Relaxed surfaces of MgAuIn (P-62m)

Miller indices refer to the conventional cell with roughly a = 7.5 Å, c = 3.6 Å. A slab's termination, or an adsorbate's site, needn't be the most stable one. Unless it was free, the lattice is the bulk crystal's, which may come from another functional.

A (10-11) slab (12 Au, 12 In and 12 Mg atoms), relaxed in r2SCAN with the first 14 atoms held:
36
Lattice="7.7229 0 0 3.8614 7.5587 0 0 0 26.4415" pbc="T T F"
In 10.489 6.7 11.17
Au 7.723 6.406 11.325
Mg 4.761 1.641 11.844
Au 7.723 1.641 11.844
Au 3.861 4.434 12.363
In 6.627 4.14 12.518
Mg 5.343 6.929 13.039
In 2.191 2.461 13.402
Mg 9.204 5.552 13.765
In 6.627 0.782 14.286
Au 3.861 0.488 14.441
Mg 4.761 3.282 14.96
Au 7.723 3.282 14.96
Au 3.861 6.075 15.48
In 6.119 6.806 7.322
Mg 1.471 2.415 7.885
In 2.844 5.112 8.01
Au 7.811 4.931 8.509
Au 7.664 0.079 8.579
Mg 4.837 0.058 8.827
In 6.519 2.554 9.125
Au 3.792 2.812 9.384
Mg 5.297 5.238 9.964
In 2.154 0.765 10.313
Mg 9.193 3.908 10.75
In 6.651 5.757 15.604
Mg 1.51 1.017 15.966
In 2.157 4.184 16.58
Mg 9.148 7.152 16.952
Au 3.737 2.039 17.418
In 6.453 2.355 17.608
Mg 4.792 4.882 17.945
Au 0.149 0.048 18.123
Au 7.655 4.806 18.15
In 6.674 7.28 18.81
Mg 1.396 2.47 18.854

A (10-11) slab (24 Au, 24 In and 24 Mg atoms), relaxed in r2SCAN with the first 30 atoms held:
72
Lattice="8.4879 0 0 1.4611 13.7548 0 0 0 26.8043" pbc="T T F"
In 7.225 0.585 11.17
In 3.712 7.462 11.17
Au 5.705 2.915 11.325
Au 2.192 9.792 11.325
Au 1.461 0.746 11.844
Mg 8.601 3.384 11.844
Au 6.436 7.624 11.844
Mg 5.088 10.262 11.844
Au 2.192 5.456 12.363
Au 7.166 12.333 12.363
In 3.188 2.859 12.518
In 8.163 9.736 12.518
Mg 5.088 5.272 13.039
Mg 1.575 12.15 13.039
In 8.163 6.046 13.402
In 4.65 12.923 13.402
Mg 5.618 1.207 13.765
Mg 2.104 8.084 13.765
In 0.198 1.331 14.286
In 5.173 8.209 14.286
Au 7.166 3.661 14.441
Au 3.653 10.538 14.441
Au 2.922 1.493 14.96
Mg 1.575 4.131 14.96
Au 7.897 8.37 14.96
Mg 6.549 11.008 14.96
Au 3.653 6.202 15.48
Au 8.627 13.08 15.48
In 4.65 3.605 15.634
In 1.136 10.483 15.634
In 5.307 4.546 7.302
In 2.321 6.664 7.914
Mg 7.733 6.658 7.869
Mg 4.328 13.626 7.959
In 7.361 13.605 8.065
Au 4.454 2.208 8.566
Au 4.983 6.993 8.56
Au 9.337 8.899 8.626
Au 0.081 0.082 8.657
Mg 7.255 2.629 8.816
Mg 3.617 9.491 8.847
In 1.74 2.269 9.162
In 6.645 9.123 9.188
Au 0.695 4.81 9.362
Au 5.741 11.698 9.407
Mg 8.635 11.411 9.832
Mg 3.541 4.59 9.963
In 3.125 12.177 10.237
In 6.605 5.312 10.306
Mg 4.153 0.476 10.789
Mg 9.12 7.286 10.803
Mg 6.598 5.992 15.976
Mg 3.014 12.919 16.05
In 6.134 13.716 16.488
In 1.199 6.882 16.574
Mg 7.095 2.029 16.84
Mg 3.518 8.848 16.956
Au 8.554 4.486 17.426
Au 5.005 11.331 17.416
In 6.527 9.058 17.601
In 1.541 2.185 17.684
Mg 3.024 4.835 17.95
Mg 7.981 11.672 17.987
Au 5.107 6.749 18.124
Au 4.263 2.256 18.213
Au 9.261 9.136 18.17
Au 1.478 13.696 18.299
In 6.079 4.247 18.83
In 2.534 11.14 18.808
Mg 7.843 6.754 18.869
Mg 4.334 13.6 18.909
In 6.057 0.586 19.488

A (11-21) slab (12 Au, 12 In and 12 Mg atoms), relaxed in r2SCAN with the first 18 atoms held:
36
Lattice="8.4879 0 0 -2.0523 8.2361 0 0 0 23.4471" pbc="T T F"
Au 1.461 1.87 9.772
In 6.17 7.896 9.947
In 4.185 2.274 10.335
In 1.195 4.611 10.335
Mg 4.27 5.464 10.378
Mg 7.254 2.587 10.77
Mg 0.757 7.664 10.77
Au 5.705 0.059 11.073
Au -1.322 5.55 11.073
Au 2.922 3.74 12.374
In 1.195 1.529 12.549
In 5.646 4.144 12.937
In 2.656 6.481 12.937
Mg 5.731 7.334 12.98
Mg 4.27 1.298 13.372
Mg 0.227 4.457 13.372
Au 7.166 1.929 13.675
Au 0.139 7.42 13.675
In 4.656 5.958 7.201
Au 6.335 8.108 7.197
In 2.65 0.393 7.546
In -0.259 2.667 7.546
Mg 2.834 3.626 7.91
Mg 5.767 0.662 8.173
Mg -0.752 5.756 8.173
Au 5.756 3.677 8.479
Au 2.177 6.474 8.479
Au 4.415 5.651 15.066
In 2.742 3.509 15.457
Mg 0.867 1.109 15.556
In 6.391 0.09 15.807
Mg 5.851 3.206 15.825
In -1.458 6.223 15.807
Mg 1.696 6.452 15.825
Au 3.806 1.041 15.987
Au 0.09 3.945 15.987

A (30-32) slab (24 Au, 24 In and 24 Mg atoms), relaxed in r2SCAN:
72
Lattice="7.7229 0 0 0 17.0454 0 0 0 24.4292" pbc="T T F"
In 2.79 2.664 7.044
Au 3.646 5.2 7.381
In 2.89 7.89 7.393
Mg 0.917 5.352 7.482
In 2.15 13.758 7.45
Mg 1.469 16.976 7.502
Au 0.146 2.537 7.773
Au 0.165 8.212 7.808
Mg 1.653 10.675 7.768
In 6.695 12.324 8.281
In 5.916 6.412 8.393
Mg 5.347 9.573 8.562
Au 7.616 14.92 8.575
In 6.438 0.371 8.669
Mg 5.278 3.272 8.805
Mg 4.779 14.827 8.764
Au 3.747 0.727 8.914
Au 3.927 12.084 8.891
Au 7.615 4.586 9.957
Mg 1.508 1.987 10.076
In 2.699 4.83 10.052
Au 3.842 7.362 10.149
Au 0.012 10.229 10.061
In 2.163 15.802 10.169
Mg 0.892 7.33 10.283
In 2.833 9.947 10.413
Mg 1.401 12.722 10.433
Mg 5.52 11.65 11.288
In 6.701 14.487 11.26
Au 7.685 0.024 11.388
Au 3.923 14.07 11.426
Au 3.864 2.773 11.496
In 6.002 8.552 11.481
In 6.632 2.57 11.629
Mg 5.415 5.437 11.561
Mg 4.745 16.961 11.551
In 2.771 7.044 12.8
In 2.14 1.062 12.948
Mg 1.554 4.178 12.868
Au 0.003 6.841 12.933
Mg 0.883 9.699 12.879
Au 3.823 9.59 13.041
Au 0.062 12.589 13.003
Mg 1.658 15.009 13.142
In 2.839 12.172 13.17
Mg 5.262 13.937 13.996
In 6.695 16.712 14.017
Mg 4.753 2.284 14.146
Au 7.704 2.252 14.28
In 6.024 10.857 14.261
In 6.56 4.784 14.377
Mg 5.369 7.627 14.353
Au 3.873 16.431 14.368
Au 3.754 5.028 14.472
Au 7.608 8.887 15.515
Au 0.065 14.576 15.538
Mg 1.416 6.342 15.624
Mg 0.917 11.832 15.665
In 2.576 9.243 15.76
Mg 1.485 0.041 15.868
Au 3.754 11.74 15.854
In 2.054 3.202 16.036
In 2.833 14.336 16.148
Au 4.027 1.402 16.622
Au 4.007 7.078 16.656
Mg 5.514 15.985 16.661
Mg 4.778 4.262 16.947
Mg 5.33 9.683 16.927
In 6.751 1.724 17.036
Au 7.507 4.414 17.049
In 6.011 12.901 16.979
In 6.652 6.95 17.386

A (0001) slab (12 Au, 12 In and 12 Mg atoms), relaxed in r2SCAN with the first 18 atoms held:
36
Lattice="7.7229 0 0 -3.8614 6.6882 0 0 0 26.6658" pbc="T T F"
In 2.191 0 10.692
In -1.095 1.897 10.692
Au 3.861 2.229 10.692
Au 0 4.459 10.692
In 2.766 4.791 10.692
Au 0 0 12.452
Mg 4.761 0 12.452
Mg 1.481 2.565 12.452
Mg -2.38 4.123 12.452
In 2.191 0 14.213
In -1.095 1.897 14.213
Au 3.861 2.229 14.213
Au 0 4.459 14.213
In 2.766 4.791 14.213
Au 0 0 15.974
Mg 4.761 0 15.974
Mg 1.481 2.565 15.974
Mg -2.38 4.123 15.974
In 2.296 0 7.059
In -1.148 1.988 7.059
In 2.713 4.7 7.059
Au 3.861 2.229 7.605
Au 0 4.459 7.605
Au 0 0 8.762
Mg 4.852 0 9.018
Mg 1.435 2.486 9.018
Mg -2.426 4.202 9.018
In 2.214 0 17.76
In -1.107 1.917 17.76
Au 3.861 2.229 17.843
Au 0 4.459 17.843
In 2.755 4.771 17.76
Mg 4.888 0 19.253
Mg 1.417 2.455 19.253
Mg -2.444 4.233 19.253
Au 0 0 19.502
